Relaxed structures from a DFT study of Ge on Si's site at the single Shockley stacking fault (3,1) on (0001) in SiC (P63mc); 4H polytype

They can include metastable forms, forms that only their symmetry keeps from distorting, and reference structures, such as a clean host or a free molecule. Many lattices were held, and may come from another functional. Learned potentials proposed many of the starting structures, and made any amorphous part.

A periodic cell with the fault and a point defect at one site (144 C, 1 Ge and 143 Si atoms), relaxed in r2SCAN:
288
Lattice="9.2277 -5.3276 0 0 10.6552 0 -1.538 -0.8879 30.2142" pbc="T T T"
Si 4.614 -2.663 0.001
Si 7.69 -2.663 0.001
Si 0.001 0 0.001
Si 3.076 0 0.001
Si 6.152 0 0.001
Si 1.539 2.664 0.001
Si 4.614 2.664 0.001
Si 7.69 2.664 0.001
Si 0 5.328 0.001
Si 3.076 5.328 0.001
Si 6.152 5.328 0.001
Si 1.539 7.992 0.001
C 4.615 -2.664 1.894
C 7.69 -2.664 1.894
C 0.001 0 1.894
C 3.077 0 1.894
C 6.152 0 1.894
C 1.539 2.664 1.894
C 4.614 2.664 1.894
C 7.69 2.664 1.894
C 0.001 5.328 1.894
C 3.077 5.328 1.894
C 6.152 5.328 1.894
C 1.539 7.991 1.894
Si 7.69 -4.44 2.517
Si 3.076 -1.776 2.517
Si 6.152 -1.776 2.517
Si 1.539 0.888 2.517
Si 4.614 0.888 2.517
Si 7.69 0.888 2.517
Si 0.001 3.552 2.517
Si 3.076 3.552 2.517
Si 6.152 3.552 2.517
Si 1.539 6.215 2.517
Si 4.614 6.215 2.517
Si 0.001 8.879 2.517
C 7.69 -4.44 4.404
C 3.076 -1.776 4.404
C 6.152 -1.776 4.404
C 1.538 0.887 4.404
C 4.614 0.887 4.404
C 7.69 0.887 4.404
C 0 3.551 4.404
C 3.076 3.551 4.404
C 6.152 3.551 4.404
C 1.538 6.215 4.404
C 4.614 6.215 4.404
C 0 8.879 4.404
Si 6.152 -3.552 5.033
Si 1.538 -0.888 5.034
Si 4.614 -0.889 5.034
Si 7.69 -0.889 5.034
Si 0 1.775 5.034
Si 3.076 1.775 5.034
Si 6.152 1.775 5.034
Si 1.538 4.439 5.034
Si 4.614 4.439 5.034
Si 7.69 4.439 5.034
Si 0 7.103 5.033
Si 3.076 7.103 5.034
C 6.152 -3.553 6.925
C 1.538 -0.889 6.927
C 4.614 -0.889 6.927
C 7.69 -0.889 6.927
C 0 1.775 6.927
C 3.076 1.775 6.928
C 6.152 1.775 6.927
C 1.538 4.439 6.927
C 4.614 4.439 6.927
C 7.689 4.439 6.927
C 0 7.102 6.925
C 3.076 7.102 6.927
Si 7.689 -4.441 7.549
Si 6.152 -1.778 7.55
Si 7.69 0.887 7.549
Si 1.537 6.215 7.549
Si 4.614 6.215 7.549
Si 0 8.878 7.55
Si 3.076 -1.777 7.551
Si 1.538 0.887 7.551
Si 4.614 0.887 7.551
Si 0 3.551 7.551
Si 3.076 3.551 7.551
Si 6.152 3.551 7.551
C 7.688 -4.441 9.436
C 3.076 -1.777 9.438
C 6.152 -1.778 9.436
C 1.537 0.886 9.438
C 4.615 0.886 9.438
C 7.691 0.887 9.436
C 0 3.55 9.438
C 3.076 3.551 9.438
C 6.152 3.551 9.438
C 1.537 6.216 9.436
C 4.615 6.216 9.436
C -0.001 8.877 9.436
Si 4.614 -2.664 10.069
Si 7.69 -2.666 10.068
Si -0.003 -0.003 10.065
Si 3.076 -0.001 10.069
Si 6.155 -0.003 10.065
Si 1.538 2.663 10.069
Si 4.614 2.663 10.069
Si 7.689 2.662 10.069
Si 0.001 5.326 10.068
Si 3.076 5.33 10.065
Si 6.151 5.327 10.068
Si 1.538 7.991 10.068
C 4.615 -2.662 11.963
C 7.692 -2.666 11.963
C -0.007 -0.005 11.955
C 3.076 0 11.964
C 6.16 -0.005 11.955
C 1.539 2.663 11.964
C 4.614 2.663 11.963
C 7.689 2.661 11.963
C 0.003 5.327 11.963
C 3.076 5.335 11.955
C 6.15 5.327 11.963
C 1.538 7.993 11.963
Si 7.688 -4.442 12.587
Si 3.076 -1.775 12.588
Si 6.155 -1.778 12.586
Si 1.529 0.881 12.576
Si 4.624 0.882 12.576
Si 7.693 0.886 12.586
Si 0.002 3.55 12.588
Si 3.077 3.562 12.576
Si 6.151 3.551 12.588
Si 1.539 6.218 12.586
Si 4.614 6.218 12.586
Si -0.002 8.877 12.587
C 7.682 -4.443 14.476
C 3.077 -1.774 14.477
C 6.16 -1.782 14.476
C 1.482 0.855 14.453
C 4.672 0.855 14.453
C 7.7 0.884 14.476
C 0.003 3.55 14.477
C 3.077 3.617 14.453
C 6.151 3.55 14.477
C 1.537 6.225 14.476
C 4.616 6.225 14.476
C -0.006 8.873 14.476
Si 6.153 -3.552 15.102
Si 1.529 -0.899 15.102
Si 4.625 -0.899 15.101
Si 7.693 -0.89 15.103
Si -0.014 1.773 15.102
Ge 3.077 1.776 15.103
Si 6.168 1.773 15.101
Si 7.688 4.438 15.103
Si 1.534 4.454 15.101
Si 4.62 4.454 15.101
Si 0.001 7.103 15.102
Si 3.077 7.106 15.103
C 6.153 -3.552 16.992
C 1.539 -0.887 16.992
C 4.615 -0.887 16.992
C 7.691 -0.888 16.992
C 0.001 1.776 16.992
C 6.153 1.776 16.992
C 1.539 4.439 16.992
C 4.615 4.44 16.992
C 7.691 4.44 16.993
C 0.001 7.104 16.992
C 3.077 7.104 16.992
C 3.077 1.776 17.061
Si 4.615 -2.664 17.623
Si 7.69 -2.664 17.623
Si 0.001 0 17.623
Si 3.077 -0.007 17.637
Si 6.153 0 17.623
Si 1.533 2.667 17.637
Si 4.621 2.668 17.637
Si 7.691 2.664 17.623
Si 0.001 5.328 17.623
Si 3.077 5.328 17.623
Si 6.153 5.328 17.623
Si 1.539 7.991 17.623
C 4.614 -2.664 19.517
C 7.69 -2.664 19.517
C 0.001 0 19.517
C 3.076 -0.005 19.526
C 6.152 0 19.517
C 1.534 2.666 19.526
C 4.619 2.666 19.526
C 7.691 2.664 19.517
C 0 5.328 19.517
C 3.076 5.327 19.517
C 6.152 5.328 19.517
C 1.538 7.991 19.517
Si 6.152 -3.552 20.146
Si 1.537 -0.89 20.15
Si 4.615 -0.89 20.15
Si 7.69 -0.888 20.146
Si -0.002 1.776 20.15
Si 3.076 1.776 20.148
Si 6.154 1.776 20.15
Si 1.537 4.442 20.149
Si 4.615 4.442 20.149
Si 7.69 4.44 20.146
Si 0 7.104 20.146
Si 3.076 7.103 20.146
C 6.151 -3.552 22.039
C 1.536 -0.888 22.041
C 4.614 -0.889 22.041
C 7.69 -0.888 22.039
C -0.001 1.775 22.042
C 3.076 1.776 22.041
C 6.152 1.775 22.041
C 1.538 4.441 22.041
C 4.613 4.441 22.041
C 7.689 4.44 22.039
C 0 7.104 22.039
C 3.076 7.104 22.039
Si 4.614 -2.664 22.664
Si 7.689 -2.664 22.664
Si -0.001 0 22.665
Si 3.076 0 22.664
Si 6.152 0 22.665
Si 1.537 2.664 22.664
Si 4.614 2.664 22.664
Si 7.69 2.664 22.664
Si 0 5.328 22.664
Si 3.076 5.329 22.665
Si 6.152 5.328 22.664
Si 1.537 7.991 22.664
C 4.613 -2.664 24.551
C 7.689 -2.663 24.551
C -0.001 0 24.551
C 3.076 0 24.551
C 6.152 0 24.551
C 1.538 2.664 24.551
C 4.614 2.664 24.551
C 7.69 2.664 24.551
C -0.001 5.328 24.551
C 3.076 5.328 24.551
C 6.152 5.328 24.551
C 1.538 7.991 24.551
Si 7.689 -4.439 25.182
Si 3.076 -1.776 25.181
Si 6.151 -1.776 25.182
Si 1.538 0.888 25.181
Si 4.614 0.888 25.181
Si 7.69 0.888 25.181
Si 0 3.552 25.181
Si 3.076 3.552 25.181
Si 6.152 3.552 25.181
Si 1.538 6.216 25.181
Si 4.614 6.216 25.181
Si 0 8.88 25.182
C 7.69 -4.439 27.075
C 3.076 -1.776 27.075
C 6.152 -1.775 27.075
C 1.538 0.888 27.074
C 4.614 0.888 27.075
C 7.69 0.888 27.075
C 0 3.552 27.075
C 3.076 3.552 27.074
C 6.152 3.552 27.075
C 1.538 6.216 27.075
C 4.614 6.216 27.075
C 0 8.88 27.075
Si 4.614 -2.663 27.698
Si 7.69 -2.663 27.698
Si 0 0 27.698
Si 3.076 0 27.698
Si 6.152 0.001 27.698
Si 1.538 2.664 27.698
Si 4.614 2.664 27.698
Si 7.69 2.664 27.698
Si 0 5.328 27.698
Si 3.076 5.328 27.698
Si 6.152 5.328 27.698
Si 1.538 7.992 27.698
C 4.614 -2.663 29.585
C 7.69 -2.663 29.585
C 0.001 0 29.585
C 3.076 0 29.585
C 6.152 0 29.585
C 1.538 2.664 29.585
C 4.614 2.664 29.585
C 7.69 2.664 29.585
C 0.001 5.328 29.585
C 3.077 5.328 29.585
C 6.152 5.328 29.585
C 1.539 7.992 29.585

A periodic cell with the fault and a point defect at one site (144 C, 1 Ge and 143 Si atoms), relaxed in r2SCAN:
288
Lattice="9.2277 -5.3276 0 0 10.6552 0 -1.538 -0.8879 30.2142" pbc="T T T"
Si 4.615 -2.664 0.002
Si 7.691 -2.664 0.002
Si 0.001 -0.001 0.002
Si 3.077 -0.001 0.002
Si 6.153 -0.001 0.002
Si 1.539 2.663 0.002
Si 4.615 2.663 0.002
Si 7.691 2.663 0.002
Si 0.001 5.327 0.002
Si 3.077 5.327 0.002
Si 6.153 5.327 0.002
Si 1.539 7.991 0.002
C 4.615 -2.665 1.895
C 7.691 -2.665 1.895
C 0.001 -0.001 1.895
C 3.077 -0.001 1.895
C 6.153 -0.001 1.895
C 1.539 2.663 1.895
C 4.615 2.663 1.895
C 7.691 2.663 1.895
C 0.001 5.327 1.895
C 3.077 5.327 1.895
C 6.153 5.327 1.895
C 1.539 7.991 1.895
Si 7.691 -4.44 2.518
Si 3.077 -1.777 2.518
Si 6.152 -1.777 2.518
Si 1.539 0.887 2.518
Si 4.615 0.887 2.518
Si 7.69 0.887 2.518
Si 0.001 3.551 2.518
Si 3.077 3.551 2.518
Si 6.153 3.551 2.518
Si 1.539 6.215 2.518
Si 4.615 6.215 2.518
Si 0.001 8.879 2.518
C 7.69 -4.441 4.405
C 3.076 -1.777 4.405
C 6.152 -1.777 4.405
C 1.538 0.887 4.405
C 4.614 0.887 4.405
C 7.69 0.887 4.405
C 0 3.551 4.405
C 3.076 3.551 4.405
C 6.152 3.551 4.405
C 1.538 6.214 4.405
C 4.614 6.214 4.405
C 0 8.878 4.405
Si 6.152 -3.553 5.035
Si 1.538 -0.889 5.035
Si 4.614 -0.889 5.035
Si 7.69 -0.889 5.035
Si 0 1.775 5.035
Si 3.076 1.775 5.035
Si 6.152 1.775 5.035
Si 1.538 4.438 5.035
Si 4.614 4.438 5.035
Si 7.689 4.438 5.035
Si 0 7.102 5.035
Si 3.076 7.102 5.035
C 6.151 -3.553 6.928
C 1.537 -0.889 6.928
C 4.613 -0.89 6.928
C 7.689 -0.889 6.927
C -0.001 1.774 6.928
C 3.075 1.774 6.928
C 6.151 1.774 6.927
C 1.537 4.438 6.928
C 4.613 4.438 6.928
C 7.689 4.438 6.928
C -0.001 7.102 6.928
C 3.075 7.102 6.927
Si 7.689 -4.441 7.551
Si 3.075 -1.777 7.551
Si 6.151 -1.777 7.551
Si 1.537 0.886 7.551
Si 4.613 0.886 7.551
Si 7.689 0.887 7.551
Si -0.001 3.55 7.551
Si 3.075 3.55 7.551
Si 6.151 3.55 7.551
Si 1.537 6.214 7.551
Si 4.613 6.214 7.551
Si -0.001 8.878 7.551
C 7.689 -4.441 9.438
C 3.076 -1.777 9.438
C 6.152 -1.777 9.438
C 1.537 0.887 9.438
C 4.613 0.886 9.438
C 7.689 0.887 9.438
C -0.001 3.551 9.438
C 3.075 3.551 9.438
C 6.151 3.55 9.438
C 1.538 6.215 9.438
C 4.613 6.214 9.438
C -0.001 8.878 9.438
Si 4.614 -2.665 10.068
Si 7.689 -2.665 10.068
Si -0.001 -0.001 10.069
Si 3.075 -0.001 10.068
Si 6.151 -0.001 10.069
Si 1.537 2.663 10.068
Si 4.612 2.662 10.068
Si 7.689 2.663 10.068
Si -0.001 5.328 10.068
Si 3.075 5.327 10.069
Si 6.151 5.326 10.068
Si 1.538 7.991 10.068
C 4.616 -2.666 11.96
C 7.69 -2.664 11.962
C 0 -0.001 11.962
C 3.076 -0.001 11.962
C 6.152 -0.001 11.963
C 1.537 2.663 11.962
C 4.611 2.662 11.96
C 7.689 2.664 11.962
C 0 5.33 11.96
C 3.076 5.327 11.963
C 6.152 5.326 11.962
C 1.538 7.991 11.962
Si 7.69 -4.44 12.586
Si 3.079 -1.778 12.582
Si 6.153 -1.777 12.586
Si 1.538 0.887 12.586
Si 4.613 0.887 12.586
Si 7.689 0.888 12.586
Si 6.148 3.549 12.582
Si 0 3.555 12.582
Si 3.075 3.551 12.586
Si 1.538 6.216 12.586
Si 4.615 6.214 12.586
Si 0 8.879 12.586
C 7.691 -4.44 14.475
C 3.083 -1.78 14.467
C 6.155 -1.777 14.475
C 1.538 0.887 14.475
C 4.613 0.886 14.475
C 7.69 0.89 14.475
C 6.146 3.548 14.467
C 0.001 3.559 14.467
C 3.074 3.551 14.475
C 1.539 6.218 14.475
C 4.616 6.214 14.475
C 0.001 8.88 14.475
Si 6.154 -3.553 15.101
Si 1.548 -0.894 15.09
Si 4.617 -0.89 15.1
Si 7.691 -0.885 15.1
Si 0.001 1.787 15.09
Si 3.075 1.775 15.101
Si 6.15 1.774 15.1
Si 1.538 4.443 15.1
Si 4.612 4.438 15.1
Si 7.681 4.434 15.09
Si 0.001 7.105 15.102
Si 3.079 7.102 15.1
C 6.155 -3.554 16.991
C 1.596 -0.921 16.966
C 4.624 -0.892 16.989
C 7.689 -0.878 16.989
C 0.001 1.841 16.966
C 3.073 1.774 16.991
C 6.144 1.769 16.989
C 1.54 4.45 16.989
C 4.605 4.436 16.989
C 7.633 4.406 16.966
C 0.001 7.107 16.991
C 3.085 7.097 16.989
Si 4.618 -2.666 17.621
Si 7.687 -2.649 17.619
Ge 0.001 0 17.62
Si 3.091 -0.004 17.619
Si 6.152 0 17.62
Si 1.542 2.679 17.619
Si 4.611 2.662 17.621
Si 7.68 2.653 17.619
Si 0.001 5.331 17.621
Si 3.077 5.327 17.62
Si 6.138 5.323 17.619
Si 1.55 7.98 17.619
C 4.615 -2.665 19.515
C 7.692 -2.664 19.514
C 3.076 -0.001 19.514
C 6.153 0 19.514
C 1.538 2.664 19.514
C 4.614 2.663 19.515
C 7.69 2.664 19.514
C 0.001 5.328 19.515
C 3.077 5.327 19.514
C 6.153 5.326 19.514
C 1.54 7.992 19.514
C 0.001 0 19.583
Si 6.153 -3.553 20.144
Si 4.615 -0.889 20.145
Si 7.691 -0.888 20.145
Si 3.076 1.775 20.145
Si 6.152 1.775 20.145
Si 1.539 4.44 20.145
Si 4.614 4.439 20.145
Si 0.001 7.104 20.144
Si 3.077 7.103 20.145
Si 1.545 -0.892 20.159
Si 0.001 1.783 20.159
Si 7.685 4.436 20.159
C 6.153 -3.553 22.039
C 1.543 -0.891 22.048
C 4.615 -0.889 22.039
C 7.69 -0.888 22.038
C 0.001 1.78 22.048
C 3.076 1.775 22.039
C 6.152 1.775 22.039
C 1.539 4.439 22.038
C 4.614 4.439 22.039
C 7.686 4.436 22.048
C 0.001 7.104 22.039
C 3.077 7.102 22.039
Si 4.615 -2.665 22.663
Si 7.69 -2.663 22.666
Si 0.001 -0.001 22.665
Si 3.079 -0.001 22.667
Si 6.153 -0.001 22.663
Si 1.54 2.665 22.667
Si 4.614 2.663 22.663
Si 7.69 2.661 22.666
Si 0.001 5.327 22.663
Si 3.077 5.327 22.663
Si 6.151 5.327 22.666
Si 1.54 7.989 22.666
C 4.615 -2.664 24.55
C 7.69 -2.664 24.552
C 0.001 -0.001 24.552
C 3.078 0 24.553
C 6.153 -0.001 24.55
C 1.54 2.664 24.553
C 4.615 2.663 24.55
C 7.691 2.662 24.553
C 0.001 5.327 24.55
C 3.077 5.327 24.55
C 6.152 5.328 24.553
C 1.539 7.99 24.552
Si 7.691 -4.44 25.182
Si 3.077 -1.777 25.182
Si 6.152 -1.776 25.182
Si 1.539 0.888 25.182
Si 4.616 0.888 25.182
Si 7.691 0.887 25.182
Si 0.001 3.551 25.182
Si 3.078 3.552 25.182
Si 6.153 3.551 25.182
Si 1.539 6.214 25.182
Si 4.614 6.215 25.182
Si 0.001 8.878 25.182
C 7.691 -4.44 27.076
C 3.077 -1.777 27.075
C 6.153 -1.776 27.075
C 1.539 0.887 27.076
C 4.616 0.888 27.075
C 7.691 0.887 27.075
C 0.001 3.551 27.075
C 3.078 3.551 27.075
C 6.153 3.551 27.075
C 1.539 6.214 27.075
C 4.615 6.215 27.075
C 0.001 8.879 27.075
Si 4.615 -2.664 27.699
Si 7.691 -2.664 27.698
Si 0.001 -0.001 27.699
Si 3.077 -0.001 27.698
Si 6.153 -0.001 27.699
Si 1.539 2.663 27.698
Si 4.615 2.663 27.699
Si 7.691 2.663 27.698
Si 0.001 5.327 27.699
Si 3.077 5.327 27.699
Si 6.153 5.327 27.698
Si 1.539 7.991 27.698
C 4.615 -2.664 29.586
C 7.691 -2.664 29.586
C 0.001 -0.001 29.586
C 3.077 -0.001 29.586
C 6.153 -0.001 29.586
C 1.539 2.663 29.586
C 4.615 2.663 29.586
C 7.691 2.663 29.586
C 0.001 5.327 29.586
C 3.077 5.327 29.586
C 6.153 5.327 29.586
C 1.539 7.991 29.586

A periodic cell with the fault and a point defect at one site (144 C, 1 Ge and 143 Si atoms), relaxed in r2SCAN:
288
Lattice="9.2277 -5.3276 0 0 10.6552 0 -1.538 -0.8879 30.2142" pbc="T T T"
Si 4.614 -2.664 0
Si 7.69 -2.664 0
Si 0.001 0 0
Si 3.076 0 0
Si 6.152 0 0
Si 1.539 2.664 0
Si 4.614 2.664 0
Si 7.69 2.664 0
Si 0.001 5.328 0
Si 3.077 5.328 0
Si 6.152 5.328 0
Si 1.539 7.992 0
C 4.614 -2.664 1.893
C 7.69 -2.664 1.893
C 0.001 0 1.893
C 3.076 0 1.893
C 6.152 0 1.893
C 1.538 2.664 1.893
C 4.614 2.664 1.893
C 7.69 2.664 1.893
C 0.001 5.327 1.893
C 3.076 5.327 1.892
C 6.152 5.328 1.893
C 1.538 7.992 1.893
Si 7.69 -4.44 2.516
Si 3.076 -1.776 2.516
Si 6.152 -1.776 2.515
Si 1.538 0.888 2.516
Si 4.614 0.888 2.516
Si 7.69 0.888 2.515
Si 0 3.552 2.516
Si 3.076 3.552 2.516
Si 6.152 3.552 2.515
Si 1.538 6.215 2.515
Si 4.614 6.215 2.515
Si 0 8.879 2.516
C 7.69 -4.44 4.403
C 3.076 -1.776 4.403
C 6.151 -1.776 4.402
C 1.538 0.888 4.403
C 4.614 0.888 4.403
C 7.69 0.887 4.401
C 0 3.551 4.403
C 3.076 3.551 4.403
C 6.152 3.551 4.401
C 1.538 6.215 4.401
C 4.614 6.215 4.401
C 0 8.879 4.403
Si 6.151 -3.552 5.032
Si 1.538 -0.888 5.034
Si 4.614 -0.888 5.033
Si 7.689 -0.888 5.032
Si 0 1.775 5.034
Si 3.075 1.775 5.034
Si 6.152 1.776 5.032
Si 1.538 4.439 5.033
Si 4.614 4.439 5.032
Si 7.689 4.439 5.032
Si 0 7.102 5.032
Si 3.075 7.102 5.032
C 6.15 -3.552 6.924
C 1.537 -0.889 6.927
C 4.613 -0.889 6.925
C 7.688 -0.888 6.924
C -0.001 1.775 6.927
C 3.075 1.775 6.927
C 6.152 1.776 6.924
C 1.537 4.439 6.925
C 4.614 4.439 6.924
C 7.689 4.439 6.925
C -0.001 7.101 6.924
C 3.075 7.101 6.924
Si 7.687 -4.44 7.547
Si 3.075 -1.779 7.547
Si 6.151 -1.776 7.549
Si 4.615 0.888 7.547
Si 7.689 0.887 7.548
Si -0.003 3.552 7.547
Si 3.077 3.552 7.547
Si 6.151 3.551 7.549
Si 1.537 6.214 7.549
Si 4.613 6.215 7.548
Si -0.001 8.876 7.547
Si 1.537 0.887 7.554
C 7.685 -4.439 9.432
C 3.076 -1.781 9.432
C 6.151 -1.777 9.437
C 1.537 0.887 9.447
C 4.617 0.888 9.433
C 7.689 0.887 9.436
C -0.004 3.554 9.432
C 3.078 3.554 9.433
C 6.151 3.551 9.437
C 1.537 6.215 9.437
C 4.613 6.215 9.436
C -0.002 8.875 9.432
Si 4.615 -2.666 10.068
Si 7.69 -2.665 10.067
Si -0.01 -0.006 10.059
Si 3.085 -0.006 10.059
Si 6.154 -0.001 10.068
Si 1.537 2.674 10.059
Si 4.613 2.663 10.067
Si 7.688 2.661 10.068
Si -0.001 5.329 10.068
Si 3.076 5.329 10.068
Si 6.149 5.327 10.068
Si 1.537 7.991 10.067
C -0.056 -0.032 11.942
C 3.131 -0.032 11.942
C 1.538 2.727 11.942
C 4.62 -2.671 11.963
C 7.692 -2.665 11.963
C 6.161 -0.003 11.963
C 4.611 2.662 11.963
C 7.683 2.657 11.963
C -0.003 5.336 11.963
C 3.078 5.336 11.963
C 6.143 5.325 11.963
C 1.538 7.994 11.963
Si 7.675 -4.442 12.587
Si 3.085 -1.787 12.587
Si 6.154 -1.777 12.588
Ge 1.538 0.888 12.595
Si 4.628 0.885 12.587
Si 7.69 0.888 12.589
Si -0.005 3.565 12.587
Si 3.081 3.565 12.587
Si 6.15 3.55 12.588
Si 1.538 6.218 12.588
Si 4.614 6.215 12.589
Si -0.009 8.868 12.587
C 7.69 -4.439 14.478
C 3.076 -1.776 14.478
C 6.152 -1.776 14.478
C 4.614 0.888 14.478
C 7.69 0.888 14.479
C 0 3.551 14.478
C 3.076 3.551 14.478
C 6.152 3.552 14.478
C 1.538 6.216 14.478
C 4.614 6.215 14.479
C 0.001 8.88 14.478
C 1.538 0.888 14.552
Si 6.152 -3.551 15.105
Si 1.538 -0.895 15.12
Si 4.614 -0.888 15.104
Si 7.69 -0.888 15.105
Si -0.006 1.78 15.12
Si 3.083 1.78 15.12
Si 6.153 1.776 15.105
Si 1.538 4.44 15.104
Si 4.615 4.44 15.105
Si 7.69 4.44 15.104
Si 0.001 7.103 15.105
Si 3.076 7.103 15.105
C 6.152 -3.551 16.994
C 1.538 -0.893 17.004
C 4.614 -0.888 16.993
C 7.69 -0.888 16.994
C -0.004 1.779 17.004
C 3.081 1.779 17.004
C 6.153 1.776 16.994
C 1.539 4.44 16.993
C 4.615 4.44 16.994
C 7.69 4.44 16.993
C 0.001 7.103 16.994
C 3.076 7.103 16.994
Si 4.614 -2.664 17.624
Si 7.687 -2.662 17.629
Si 0 0 17.628
Si 3.077 0 17.628
Si 6.152 0.001 17.624
Si 1.538 2.665 17.628
Si 4.617 2.665 17.629
Si 7.691 2.664 17.624
Si 0 5.327 17.624
Si 3.077 5.327 17.624
Si 6.152 5.328 17.624
Si 1.538 7.988 17.629
C 4.613 -2.664 19.517
C 7.688 -2.663 19.52
C 0 0 19.519
C 3.076 0 19.519
C 6.152 0 19.517
C 1.538 2.664 19.519
C 4.616 2.665 19.52
C 7.69 2.664 19.517
C 0 5.327 19.517
C 3.076 5.327 19.517
C 6.152 5.328 19.517
C 1.538 7.99 19.52
Si 6.151 -3.552 20.147
Si 1.538 -0.889 20.147
Si 4.614 -0.888 20.147
Si 7.689 -0.888 20.147
Si -0.001 1.776 20.147
Si 3.076 1.776 20.147
Si 6.153 1.776 20.147
Si 1.538 4.44 20.147
Si 4.614 4.44 20.147
Si 7.689 4.439 20.147
Si 0 7.103 20.147
Si 3.076 7.103 20.147
C 6.151 -3.552 22.04
C 1.537 -0.888 22.04
C 4.614 -0.889 22.039
C 7.689 -0.888 22.04
C -0.001 1.776 22.04
C 3.076 1.776 22.04
C 6.152 1.775 22.04
C 1.538 4.44 22.04
C 4.613 4.44 22.04
C 7.689 4.439 22.04
C -0.001 7.103 22.04
C 3.076 7.103 22.04
Si 4.614 -2.664 22.664
Si 7.689 -2.664 22.663
Si -0.001 0 22.663
Si 3.076 -0.001 22.663
Si 6.151 0 22.664
Si 1.538 2.664 22.663
Si 4.614 2.663 22.663
Si 7.689 2.663 22.663
Si 0 5.327 22.664
Si 3.076 5.327 22.664
Si 6.151 5.327 22.663
Si 1.538 7.991 22.663
C 7.689 -2.664 24.55
C 3.076 0 24.55
C 1.538 2.664 24.55
C 4.614 2.664 24.55
C 1.538 7.991 24.55
C 4.613 -2.664 24.55
C 0 0 24.55
C 6.151 0 24.55
C 7.689 2.663 24.55
C 0 5.327 24.55
C 3.075 5.327 24.55
C 6.151 5.327 24.55
Si 7.689 -4.44 25.18
Si 3.076 -1.776 25.18
Si 6.151 -1.776 25.18
Si 1.538 0.888 25.18
Si 4.613 0.888 25.18
Si 7.689 0.888 25.18
Si 0 3.551 25.18
Si 3.076 3.551 25.18
Si 6.152 3.551 25.18
Si 1.538 6.215 25.18
Si 4.614 6.215 25.18
Si 0 8.879 25.18
C 7.69 -4.44 27.074
C 3.076 -1.776 27.073
C 6.152 -1.776 27.074
C 1.538 0.888 27.073
C 4.614 0.888 27.073
C 7.69 0.888 27.074
C 0 3.552 27.074
C 3.076 3.552 27.074
C 6.152 3.552 27.074
C 1.538 6.216 27.074
C 4.614 6.215 27.073
C 0 8.879 27.074
Si 4.614 -2.664 27.697
Si 7.69 -2.664 27.697
Si 0 0 27.697
Si 3.076 0 27.697
Si 6.152 0 27.697
Si 1.538 2.664 27.697
Si 4.614 2.664 27.697
Si 7.69 2.664 27.697
Si 0 5.328 27.697
Si 3.076 5.328 27.697
Si 6.152 5.328 27.697
Si 1.538 7.991 27.697
C 4.615 -2.664 29.584
C 7.69 -2.664 29.584
C 0.001 0 29.584
C 3.076 0 29.584
C 6.152 0 29.584
C 1.539 2.664 29.584
C 4.614 2.664 29.584
C 7.69 2.664 29.584
C 0.001 5.328 29.584
C 3.077 5.328 29.584
C 6.153 5.328 29.584
C 1.539 7.992 29.584
